Relaxed surfaces of CoCu4Ni15 (Cmme)

Miller indices refer to the conventional cell with roughly a = 3.5 Å, b = 17.5 Å, c = 14.0 Å. A slab's termination, or an adsorbate's site, needn't be the most stable one. Unless it was free, the lattice is the bulk crystal's, which may come from another functional.

A (001) slab (2 Co, 8 Cu and 30 Ni atoms, net moment 22.8 μB), relaxed in RPBE:
40
Lattice="3.5699 0 0 1.785 8.9534 0 0 0 26.653" pbc="T T F"
Cu 3.57 0.896 7.128
Cu 1.785 2.691 7.118
Cu 1.785 6.262 7.118
Cu 3.57 8.058 7.128
Co 3.57 4.477 7.255
Ni 1.785 0.896 8.924
Ni 3.57 2.693 8.915
Ni 1.785 4.477 8.91
Ni 3.57 6.26 8.915
Ni 1.785 8.057 8.924
Ni 3.57 0.894 10.678
Ni 1.785 2.685 10.681
Ni 3.57 4.477 10.692
Ni 1.785 6.268 10.681
Ni 3.57 8.06 10.678
Ni 1.785 0.897 12.443
Ni 3.57 2.685 12.441
Ni 1.785 4.477 12.448
Ni 3.57 6.268 12.441
Ni 1.785 8.056 12.443
Ni 3.57 0.897 14.21
Ni 1.785 2.685 14.212
Ni 3.57 4.477 14.205
Ni 1.785 6.268 14.212
Ni 3.57 8.056 14.21
Ni 1.785 0.894 15.975
Ni 3.57 2.685 15.972
Ni 1.785 4.477 15.961
Ni 3.57 6.268 15.972
Ni 1.785 8.06 15.975
Ni 3.57 0.896 17.729
Ni 1.785 2.693 17.738
Ni 3.57 4.477 17.743
Ni 1.785 6.26 17.738
Ni 3.57 8.057 17.729
Co 1.785 4.477 19.398
Cu 1.785 0.896 19.525
Cu 3.57 2.691 19.535
Cu 3.57 6.262 19.535
Cu 1.785 8.058 19.525

A (001) slab with O added as an adsorbate (4 Co, 16 Cu, 60 Ni and 1 O atoms, net moment 45.3 μB), relaxed in RPBE with the first 60 atoms held:
81
Lattice="7.1399 0 0 1.785 8.9534 0 0 0 26.653" pbc="T T F"
Cu 3.57 0.896 5.878
Cu 7.14 0.896 5.878
Cu 1.785 2.691 5.868
Cu 5.355 2.691 5.868
Cu 1.785 6.262 5.868
Cu 5.355 6.262 5.868
Cu 3.57 8.058 5.878
Cu 7.14 8.058 5.878
Co 3.57 4.477 6.005
Co 7.14 4.477 6.005
Ni 1.785 0.896 7.674
Ni 5.355 0.896 7.674
Ni 3.57 2.693 7.665
Ni 7.14 2.693 7.665
Ni 1.785 4.477 7.66
Ni 5.355 4.477 7.66
Ni 3.57 6.26 7.665
Ni 7.14 6.26 7.665
Ni 1.785 8.057 7.674
Ni 5.355 8.057 7.674
Ni 3.57 0.894 9.428
Ni 7.14 0.894 9.428
Ni 1.785 2.685 9.431
Ni 5.355 2.685 9.431
Ni 3.57 4.477 9.442
Ni 7.14 4.477 9.442
Ni 1.785 6.268 9.431
Ni 5.355 6.268 9.431
Ni 3.57 8.06 9.428
Ni 7.14 8.06 9.428
Ni 1.785 0.897 11.193
Ni 5.355 0.897 11.193
Ni 3.57 2.685 11.191
Ni 7.14 2.685 11.191
Ni 1.785 4.477 11.198
Ni 5.355 4.477 11.198
Ni 3.57 6.268 11.191
Ni 7.14 6.268 11.191
Ni 1.785 8.056 11.193
Ni 5.355 8.056 11.193
Ni 3.57 0.897 12.96
Ni 7.14 0.897 12.96
Ni 1.785 2.685 12.962
Ni 5.355 2.685 12.962
Ni 3.57 4.477 12.955
Ni 7.14 4.477 12.955
Ni 1.785 6.268 12.962
Ni 5.355 6.268 12.962
Ni 3.57 8.056 12.96
Ni 7.14 8.056 12.96
Ni 1.785 0.894 14.725
Ni 5.355 0.894 14.725
Ni 3.57 2.685 14.722
Ni 7.14 2.685 14.722
Ni 1.785 4.477 14.711
Ni 5.355 4.477 14.711
Ni 3.57 6.268 14.722
Ni 7.14 6.268 14.722
Ni 1.785 8.06 14.725
Ni 5.355 8.06 14.725
Ni 3.57 4.477 16.413
Ni 3.569 0.906 16.485
Ni 7.14 0.903 16.467
Ni 1.782 2.706 16.493
Ni 5.358 2.711 16.49
Ni 7.14 4.477 16.524
Ni 1.782 6.243 16.49
Ni 5.358 6.247 16.493
Ni 3.57 8.048 16.485
Ni 7.139 8.05 16.467
Co 1.883 4.487 18.228
Co 5.257 4.467 18.228
Cu 1.744 0.864 18.267
Cu 5.395 0.906 18.26
Cu 3.556 2.584 18.324
Cu 7.151 2.733 18.275
Cu 7.128 6.221 18.275
Cu 3.584 6.37 18.324
Cu 1.745 8.047 18.26
Cu 5.396 8.09 18.267
O 3.57 4.477 19.177

A (001) slab with CO added as an adsorbate (1 C, 4 Co, 16 Cu, 60 Ni and 1 O atoms, net moment 44.1 μB), relaxed in RPBE with the first 60 atoms held:
82
Lattice="7.1399 0 0 1.785 8.9534 0 0 0 26.653" pbc="T T F"
Cu 3.57 0.896 5.878
Cu 7.14 0.896 5.878
Cu 1.785 2.691 5.868
Cu 5.355 2.691 5.868
Cu 1.785 6.262 5.868
Cu 5.355 6.262 5.868
Cu 3.57 8.058 5.878
Cu 7.14 8.058 5.878
Co 3.57 4.477 6.005
Co 7.14 4.477 6.005
Ni 1.785 0.896 7.674
Ni 5.355 0.896 7.674
Ni 3.57 2.693 7.665
Ni 7.14 2.693 7.665
Ni 1.785 4.477 7.66
Ni 5.355 4.477 7.66
Ni 3.57 6.26 7.665
Ni 7.14 6.26 7.665
Ni 1.785 8.057 7.674
Ni 5.355 8.057 7.674
Ni 3.57 0.894 9.428
Ni 7.14 0.894 9.428
Ni 1.785 2.685 9.431
Ni 5.355 2.685 9.431
Ni 3.57 4.477 9.442
Ni 7.14 4.477 9.442
Ni 1.785 6.268 9.431
Ni 5.355 6.268 9.431
Ni 3.57 8.06 9.428
Ni 7.14 8.06 9.428
Ni 1.785 0.897 11.193
Ni 5.355 0.897 11.193
Ni 3.57 2.685 11.191
Ni 7.14 2.685 11.191
Ni 1.785 4.477 11.198
Ni 5.355 4.477 11.198
Ni 3.57 6.268 11.191
Ni 7.14 6.268 11.191
Ni 1.785 8.056 11.193
Ni 5.355 8.056 11.193
Ni 3.57 0.897 12.96
Ni 7.14 0.897 12.96
Ni 1.785 2.685 12.962
Ni 5.355 2.685 12.962
Ni 3.57 4.477 12.955
Ni 7.14 4.477 12.955
Ni 1.785 6.268 12.962
Ni 5.355 6.268 12.962
Ni 3.57 8.056 12.96
Ni 7.14 8.056 12.96
Ni 1.785 0.894 14.725
Ni 5.355 0.894 14.725
Ni 3.57 2.685 14.722
Ni 7.14 2.685 14.722
Ni 1.785 4.477 14.711
Ni 5.355 4.477 14.711
Ni 3.57 6.268 14.722
Ni 7.14 6.268 14.722
Ni 1.785 8.06 14.725
Ni 5.355 8.06 14.725
Ni 3.567 0.9 16.479
Ni 7.142 0.903 16.477
Ni 1.786 2.705 16.479
Ni 5.355 2.692 16.489
Ni 3.555 4.478 16.487
Ni 7.155 4.476 16.487
Ni 1.784 6.248 16.479
Ni 5.355 6.261 16.489
Ni 3.567 8.05 16.477
Ni 7.143 8.053 16.478
Co 5.355 4.477 18.111
Cu 1.788 0.888 18.261
Cu 5.352 0.903 18.267
Cu 3.56 2.699 18.284
Cu 7.151 2.697 18.285
Co 1.785 4.475 18.281
Cu 3.559 6.256 18.285
Cu 7.151 6.254 18.285
Cu 1.782 8.065 18.261
Cu 5.358 8.05 18.267
C 1.787 4.465 20.036
O 1.788 4.458 21.203
